Relaxed surfaces of GaFe7Co4 (P4/mmm)

Miller indices refer to the conventional cell with roughly a = 4.0 Å, c = 8.6 Å. A slab's termination, or an adsorbate's site, needn't be the most stable one. Unless it was free, the lattice is the bulk crystal's, which may come from another functional.

A (001) slab with Fe2Ga4 beyond the crystal's formula (4 Co, 9 Fe and 5 Ga atoms, net moment 31 μB), relaxed in r2SCAN:
18
Lattice="4.0064 0 0 0 4.0064 0 0 0 25.7239" pbc="T T F"
Ga 0 0 7.05
Ga 2.003 2.003 7.054
Fe 2.003 0 8.556
Fe 0 2.003 8.556
Fe 0 0 10.038
Fe 2.003 2.003 10.001
Co 2.003 0 11.399
Co 0 2.003 11.399
Ga 0 0 12.862
Fe 2.003 2.003 12.862
Co 2.003 0 14.325
Co 0 2.003 14.325
Fe 0 0 15.686
Fe 2.003 2.003 15.723
Fe 2.003 0 17.168
Fe 0 2.003 17.168
Ga 0 0 18.674
Ga 2.003 2.003 18.67

A (001) slab with Co4FeGa5 beyond the crystal's formula (8 Co, 8 Fe and 6 Ga atoms, net moment 33.5 μB), relaxed in r2SCAN:
22
Lattice="4.0064 0 0 0 4.0064 0 0 0 28.4518" pbc="T T F"
Ga 0 0 7.059
Ga 2.003 2.003 7.123
Co 2.003 0 8.471
Co 0 2.003 8.471
Ga 0 0 9.933
Fe 2.003 2.003 9.914
Co 2.003 0 11.38
Co 0 2.003 11.38
Fe 0 0 12.745
Fe 2.003 2.003 12.762
Fe 2.003 0 14.226
Fe 0 2.003 14.226
Fe 0 0 15.707
Fe 2.003 2.003 15.69
Co 2.003 0 17.071
Co 0 2.003 17.071
Ga 0 0 18.518
Fe 2.003 2.003 18.538
Co 2.003 0 19.981
Co 0 2.003 19.981
Ga 2.003 2.003 21.329
Ga 0 0 21.393

A (001) slab with Fe6Ga4 beyond the crystal's formula (4 Co, 13 Fe and 5 Ga atoms, net moment 39.9 μB), relaxed in r2SCAN:
22
Lattice="4.0064 0 0 0 4.0064 0 0 0 28.4439" pbc="T T F"
Ga 2.003 0 7.048
Ga 0 2.003 7.048
Fe 0 0 8.516
Fe 2.003 2.003 8.516
Fe 2.003 0 9.908
Fe 0 2.003 9.908
Fe 0 0 11.403
Fe 2.003 2.003 11.381
Co 2.003 0 12.756
Co 0 2.003 12.756
Ga 0 0 14.222
Fe 2.003 2.003 14.222
Co 2.003 0 15.688
Co 0 2.003 15.688
Fe 0 0 17.041
Fe 2.003 2.003 17.063
Fe 2.003 0 18.536
Fe 0 2.003 18.536
Fe 0 0 19.928
Fe 2.003 2.003 19.928
Ga 2.003 0 21.396
Ga 0 2.003 21.396

A (001) slab with Co4Fe6Ga4 beyond the crystal's formula (8 Co, 13 Fe and 5 Ga atoms, net moment 48.2 μB), relaxed in r2SCAN:
26
Lattice="4.0064 0 0 0 4.0064 0 0 0 31.3742" pbc="T T F"
Ga 0 0 7.101
Ga 2.003 2.003 7.11
Co 2.003 0 8.535
Co 0 2.003 8.535
Fe 0 0 9.923
Fe 2.003 2.003 9.922
Fe 2.003 0 11.391
Fe 0 2.003 11.391
Fe 2.003 2.003 12.841
Fe 0 0 12.867
Co 2.003 0 14.227
Co 0 2.003 14.227
Ga 0 0 15.687
Fe 2.003 2.003 15.687
Co 2.003 0 17.148
Co 0 2.003 17.148
Fe 0 0 18.508
Fe 2.003 2.003 18.533
Fe 2.003 0 19.983
Fe 0 2.003 19.983
Fe 0 0 21.451
Fe 2.003 2.003 21.452
Co 2.003 0 22.839
Co 0 2.003 22.839
Ga 0 0 24.273
Ga 2.003 2.003 24.265

A (001) slab with Fe6Ga6 beyond the crystal's formula (8 Co, 20 Fe and 8 Ga atoms, net moment 66.3 μB), relaxed in r2SCAN:
36
Lattice="4.0064 0 0 0 8.0128 0 0 0 25.7239" pbc="T T F"
Ga 0 0 7.106
Ga 2.003 2.055 7.097
Ga 2.003 5.958 7.097
Fe 0 4.006 7.186
Fe 0 2.042 8.548
Fe 0 5.971 8.548
Fe 2.003 0 8.561
Fe 2.003 4.006 8.566
Fe 0 0 10.033
Fe 2.003 1.988 10.013
Fe 2.003 6.025 10.013
Fe 0 4.006 10.056
Co 2.003 0 11.401
Co 0 1.998 11.398
Co 2.003 4.006 11.397
Co 0 6.015 11.398
Ga 0 0 12.862
Fe 2.003 2.003 12.862
Ga 0 4.006 12.862
Fe 2.003 6.01 12.862
Co 2.003 0 14.323
Co 0 1.998 14.326
Co 2.003 4.006 14.327
Co 0 6.015 14.326
Fe 0 0 15.691
Fe 2.003 1.988 15.711
Fe 0 4.006 15.668
Fe 2.003 6.025 15.711
Fe 2.003 0 17.163
Fe 0 2.042 17.176
Fe 2.003 4.006 17.158
Fe 0 5.971 17.176
Fe 0 4.006 18.538
Ga 0 0 18.618
Ga 2.003 2.055 18.627
Ga 2.003 5.958 18.627

A (001) slab with Co8Fe4Ga8 beyond the crystal's formula (16 Co, 18 Fe and 10 Ga atoms, net moment 74.7 μB), relaxed in r2SCAN:
44
Lattice="4.0064 0 0 0 8.0128 0 0 0 28.4518" pbc="T T F"
Fe 0 0 7.147
Ga 2.003 1.978 7.084
Ga 0 4.006 7.074
Ga 2.003 6.035 7.084
Co 2.003 0 8.444
Co 2.003 4.006 8.44
Co 0 1.963 8.453
Co 0 6.05 8.453
Ga 0 0 9.943
Fe 2.003 2.016 9.916
Ga 0 4.006 9.914
Fe 2.003 5.997 9.916
Co 2.003 0 11.373
Co 0 2.008 11.377
Co 2.003 4.006 11.377
Co 0 6.005 11.377
Fe 0 0 12.743
Fe 0 4.006 12.745
Fe 2.003 2.003 12.762
Fe 2.003 6.01 12.762
Fe 2.003 0 14.226
Fe 0 2.002 14.226
Fe 2.003 4.006 14.226
Fe 0 6.011 14.226
Fe 0 0 15.709
Fe 2.003 2.003 15.69
Fe 0 4.006 15.707
Fe 2.003 6.01 15.69
Co 2.003 0 17.078
Co 0 2.008 17.075
Co 2.003 4.006 17.074
Co 0 6.005 17.075
Ga 0 0 18.508
Fe 2.003 2.016 18.536
Ga 0 4.006 18.538
Fe 2.003 5.997 18.536
Co 2.003 0 20.008
Co 0 1.963 19.999
Co 2.003 4.006 20.011
Co 0 6.05 19.999
Fe 0 0 21.305
Ga 2.003 1.978 21.368
Ga 0 4.006 21.378
Ga 2.003 6.035 21.368

A (001) slab with Ga4 beyond the crystal's formula (16 Co, 28 Fe and 8 Ga atoms, net moment 103.4 μB), relaxed in r2SCAN:
52
Lattice="4.0064 0 0 0 8.0128 0 0 0 31.3742" pbc="T T F"
Ga 2.003 2.003 7.123
Ga 0 4.039 7.074
Ga 0 7.98 7.074
Fe 2.003 6.01 7.166
Co 0 2.003 8.509
Co 2.003 4.051 8.511
Co 0 6.01 8.503
Co 2.003 7.969 8.511
Fe 0 0.004 9.913
Fe 2.003 2.003 9.905
Fe 0 4.003 9.913
Fe 2.003 6.01 9.945
Fe 2.003 0.005 11.383
Fe 0 2.003 11.382
Fe 2.003 4.001 11.383
Fe 0 6.01 11.381
Fe 2.003 2.003 12.84
Fe 2.003 6.01 12.844
Fe 0 0.002 12.864
Fe 0 4.005 12.864
Co 2.003 0 14.224
Co 0 2.003 14.226
Co 2.003 4.007 14.224
Co 0 6.01 14.223
Ga 0 0 15.687
Fe 2.003 2.003 15.685
Ga 0 4.006 15.687
Fe 2.003 6.01 15.689
Co 2.003 0 17.15
Co 2.003 4.006 17.15
Co 0 6.01 17.149
Co 0 2.003 17.151
Fe 2.003 2.003 18.53
Fe 0 4.008 18.511
Fe 2.003 6.01 18.534
Fe 0 8.011 18.511
Fe 0 2.003 19.994
Fe 2.003 4.012 19.991
Fe 0 6.01 19.992
Fe 2.003 8.008 19.991
Fe 2.003 2.003 21.429
Fe 0 4.01 21.461
Fe 2.003 6.01 21.469
Fe 0 8.009 21.461
Co 2.003 0.044 22.863
Co 0 2.003 22.872
Co 2.003 3.962 22.863
Co 0 6.01 22.865
Fe 2.003 2.003 24.209
Ga 0 0.032 24.3
Ga 0 3.974 24.3
Ga 2.003 6.01 24.251

A (001) slab with Co4Fe5Ga5 beyond the crystal's formula (8 Co, 12 Fe and 6 Ga atoms, net moment 47.5 μB), relaxed in r2SCAN:
26
Lattice="4.0064 0 0 0 4.0064 0 0 0 31.3742" pbc="T T F"
Ga 2.003 0 6.948
Ga 0 2.003 6.948
Fe 0 0 8.54
Fe 2.003 2.003 8.523
Co 2.003 0 9.877
Co 0 2.003 9.877
Ga 0 0 11.373
Fe 2.003 2.003 11.398
Co 2.003 0 12.826
Co 0 2.003 12.826
Fe 0 0 14.204
Fe 2.003 2.003 14.23
Fe 2.003 0 15.687
Fe 0 2.003 15.687
Fe 2.003 2.003 17.144
Fe 0 0 17.17
Co 2.003 0 18.548
Co 0 2.003 18.548
Ga 0 0 20.001
Fe 2.003 2.003 19.976
Co 2.003 0 21.497
Co 0 2.003 21.497
Fe 0 0 22.834
Fe 2.003 2.003 22.851
Ga 2.003 0 24.426
Ga 0 2.003 24.426

A (001) slab with Fe4Ga2 beyond the crystal's formula (4 Co, 11 Fe and 3 Ga atoms, net moment 36 μB), relaxed in r2SCAN:
18
Lattice="4.0064 0 0 0 4.0064 0 0 0 25.7239" pbc="T T F"
Ga 2.003 2.003 7.112
Fe 0 0 7.184
Fe 2.003 0 8.549
Fe 0 2.003 8.549
Fe 0 0 10.042
Fe 2.003 2.003 10.022
Co 2.003 0 11.395
Co 0 2.003 11.395
Ga 0 0 12.862
Fe 2.003 2.003 12.862
Co 2.003 0 14.329
Co 0 2.003 14.329
Fe 0 0 15.682
Fe 2.003 2.003 15.702
Fe 2.003 0 17.175
Fe 0 2.003 17.175
Fe 0 0 18.54
Ga 2.003 2.003 18.612

A (001) slab with Co4Fe5Ga7 beyond the crystal's formula (16 Co, 26 Fe and 10 Ga atoms, net moment 97.8 μB), relaxed in r2SCAN:
52
Lattice="4.0064 0 0 0 8.0128 0 0 0 31.3742" pbc="T T F"
Ga 0 2.003 7.024
Ga 2.003 4.069 7.004
Ga 2.003 7.951 7.004
Fe 0 6.01 7.115
Fe 2.003 2.003 8.539
Fe 0 4.047 8.549
Fe 2.003 6.01 8.535
Fe 0 7.973 8.549
Co 2.003 0.004 9.899
Co 0 2.003 9.893
Co 2.003 4.003 9.899
Co 0 6.01 9.936
Ga 0 0.007 11.382
Fe 2.003 2.003 11.405
Ga 0 3.999 11.382
Fe 2.003 6.01 11.391
Co 2.003 0 12.838
Co 0 2.003 12.836
Co 2.003 4.006 12.838
Co 0 6.01 12.841
Fe 2.003 2.003 14.234
Fe 0 4.007 14.206
Fe 2.003 6.01 14.229
Fe 0 8.012 14.206
Fe 2.003 0 15.687
Fe 0 2.003 15.685
Fe 2.003 4.006 15.687
Fe 0 6.01 15.689
Fe 2.003 2.003 17.145
Fe 2.003 6.01 17.141
Fe 0 0.001 17.168
Fe 0 4.005 17.168
Co 2.003 0 18.536
Co 0 2.003 18.533
Co 2.003 4.007 18.536
Co 0 6.01 18.538
Fe 2.003 2.003 19.983
Ga 0 4.014 19.992
Fe 2.003 6.01 19.97
Ga 0 8.006 19.992
Co 0 2.003 21.438
Co 2.003 4.01 21.475
Co 0 6.01 21.481
Co 2.003 8.009 21.475
Fe 0 0.04 22.825
Fe 2.003 2.003 22.839
Fe 0 3.966 22.825
Fe 2.003 6.01 22.835
Fe 0 2.003 24.259
Ga 2.003 0.062 24.37
Ga 2.003 3.944 24.37
Ga 0 6.01 24.35

A (001) slab with Co2Fe12Ga6 beyond the crystal's formula (10 Co, 26 Fe and 8 Ga atoms, net moment 84.7 μB), relaxed in r2SCAN:
44
Lattice="4.0064 0 0 0 8.0128 0 0 0 28.4439" pbc="T T F"
Ga 2.003 4.061 7.001
Ga 2.003 7.958 7.001
Ga 0 2.003 7.06
Co 0 6.01 7.115
Fe 2.003 2.003 8.49
Fe 0 4.079 8.485
Fe 2.003 6.01 8.48
Fe 0 7.94 8.485
Fe 2.003 0.005 9.908
Fe 0 2.003 9.893
Fe 2.003 4.001 9.908
Fe 0 6.01 9.948
Fe 0 0.001 11.403
Fe 2.003 2.003 11.378
Fe 0 4.006 11.403
Fe 2.003 6.01 11.381
Co 2.003 0.002 12.758
Co 0 2.003 12.754
Co 2.003 4.004 12.758
Co 0 6.01 12.77
Ga 0 0 14.222
Fe 2.003 2.003 14.227
Ga 0 4.006 14.222
Fe 2.003 6.01 14.217
Co 0 2.003 15.674
Co 2.003 4.009 15.686
Co 0 6.01 15.69
Co 2.003 8.01 15.686
Fe 0 -0.001 17.041
Fe 0 4.007 17.041
Fe 2.003 2.003 17.063
Fe 2.003 6.01 17.066
Fe 0 2.003 18.496
Fe 2.003 4.011 18.536
Fe 2.003 8.008 18.536
Fe 0 6.01 18.551
Fe 0 0.072 19.959
Fe 2.003 2.003 19.964
Fe 0 3.934 19.959
Fe 2.003 6.01 19.954
Co 0 2.003 21.329
Ga 2.003 0.055 21.443
Ga 2.003 3.951 21.443
Ga 0 6.01 21.384

A (001) slab with Co4Fe3Ga3 beyond the crystal's formula (8 Co, 10 Fe and 4 Ga atoms, net moment 40.8 μB), relaxed in r2SCAN:
22
Lattice="4.0064 0 0 0 4.0064 0 0 0 28.4518" pbc="T T F"
Ga 2.003 2.003 7.049
Fe 0 0 7.153
Co 2.003 0 8.442
Co 0 2.003 8.442
Ga 0 0 9.929
Fe 2.003 2.003 9.932
Co 2.003 0 11.376
Co 0 2.003 11.376
Fe 0 0 12.748
Fe 2.003 2.003 12.768
Fe 2.003 0 14.226
Fe 0 2.003 14.226
Fe 0 0 15.704
Fe 2.003 2.003 15.684
Co 2.003 0 17.076
Co 0 2.003 17.076
Ga 0 0 18.523
Fe 2.003 2.003 18.52
Co 2.003 0 20.01
Co 0 2.003 20.01
Fe 0 0 21.299
Ga 2.003 2.003 21.402

A (001) slab with Ga2 beyond the crystal's formula (8 Co, 14 Fe and 4 Ga atoms, net moment 51.3 μB), relaxed in r2SCAN:
26
Lattice="4.0064 0 0 0 4.0064 0 0 0 31.3742" pbc="T T F"
Ga 0 2.003 7.027
Fe 2.003 0 7.113
Fe 0 0 8.548
Fe 2.003 2.003 8.523
Co 2.003 0 9.932
Co 0 2.003 9.908
Ga 0 0 11.384
Fe 2.003 2.003 11.385
Co 2.003 0 12.845
Co 0 2.003 12.841
Fe 0 0 14.204
Fe 2.003 2.003 14.227
Fe 2.003 0 15.687
Fe 0 2.003 15.687
Fe 2.003 2.003 17.147
Fe 0 0 17.17
Co 2.003 0 18.53
Co 0 2.003 18.533
Ga 0 0 19.99
Fe 2.003 2.003 19.989
Co 2.003 0 21.442
Co 0 2.003 21.466
Fe 0 0 22.827
Fe 2.003 2.003 22.851
Fe 2.003 0 24.262
Ga 0 2.003 24.348

A (001) slab with FeGa beyond the crystal's formula (8 Co, 15 Fe and 3 Ga atoms, net moment 55.1 μB), relaxed in r2SCAN:
26
Lattice="4.0064 0 0 0 4.0064 0 0 0 31.3742" pbc="T T F"
Ga 0 0 7.023
Fe 2.003 2.003 7.159
Co 2.003 0 8.488
Co 0 2.003 8.488
Fe 0 0 9.901
Fe 2.003 2.003 9.927
Fe 2.003 0 11.37
Fe 0 2.003 11.37
Fe 2.003 2.003 12.84
Fe 0 0 12.86
Co 2.003 0 14.221
Co 0 2.003 14.221
Ga 0 0 15.687
Fe 2.003 2.003 15.687
Co 2.003 0 17.153
Co 0 2.003 17.153
Fe 0 0 18.514
Fe 2.003 2.003 18.534
Fe 2.003 0 20.004
Fe 0 2.003 20.004
Fe 2.003 2.003 21.447
Fe 0 0 21.473
Co 2.003 0 22.887
Co 0 2.003 22.887
Fe 2.003 2.003 24.215
Ga 0 0 24.351
